Relaxed structures: Fm-3m Rh(111) on I4/mmm WSi2(001)

5 cells of Rh(111) on 3 of WSi2(001), with [1-21] along [110]; the film is strained by +1.3% and −2.5% in the plane and +0.5% along its normal. The learned potential PET-MAD placed the film on the substrate, for up to three pairs of terminations. DFT then relaxed up to 6 Å on each side of the interface, with the rest of the substrate held and the rest of the film rigid, and the same atoms of each slab alone.

The strained slab of Fm-3m Rh(111) alone (Rh30), relaxed in r2SCAN+rVV10:
30
Lattice="3.2036 3.2036 0 -6.4072 3.2036 0 0 0 24" pbc="T T F"
Rh -3.321 1.679 6.577
Rh -0.757 2.319 6.578
Rh 1.806 2.96 6.578
Rh -5.243 3.6 6.578
Rh -2.68 4.241 6.577
Rh -0.316 0.842 8.727
Rh -2.238 2.764 8.726
Rh 0.325 3.405 8.726
Rh -4.16 4.686 8.727
Rh -1.597 5.327 8.727
Rh -1.796 1.287 10.898
Rh 0.767 1.928 10.897
Rh -3.717 3.209 10.897
Rh -1.155 3.85 10.898
Rh -3.077 5.772 10.898
Rh -3.276 1.731 13.104
Rh -0.713 2.372 13.104
Rh 1.85 3.013 13.104
Rh -5.198 3.653 13.104
Rh -2.635 4.294 13.104
Rh -0.277 0.883 15.273
Rh -2.199 2.805 15.273
Rh 0.364 3.446 15.273
Rh -4.121 4.727 15.273
Rh -1.558 5.368 15.273
Rh -1.76 1.323 17.423
Rh 0.803 1.964 17.423
Rh -3.682 3.246 17.423
Rh -1.119 3.886 17.423
Rh -3.041 5.809 17.423
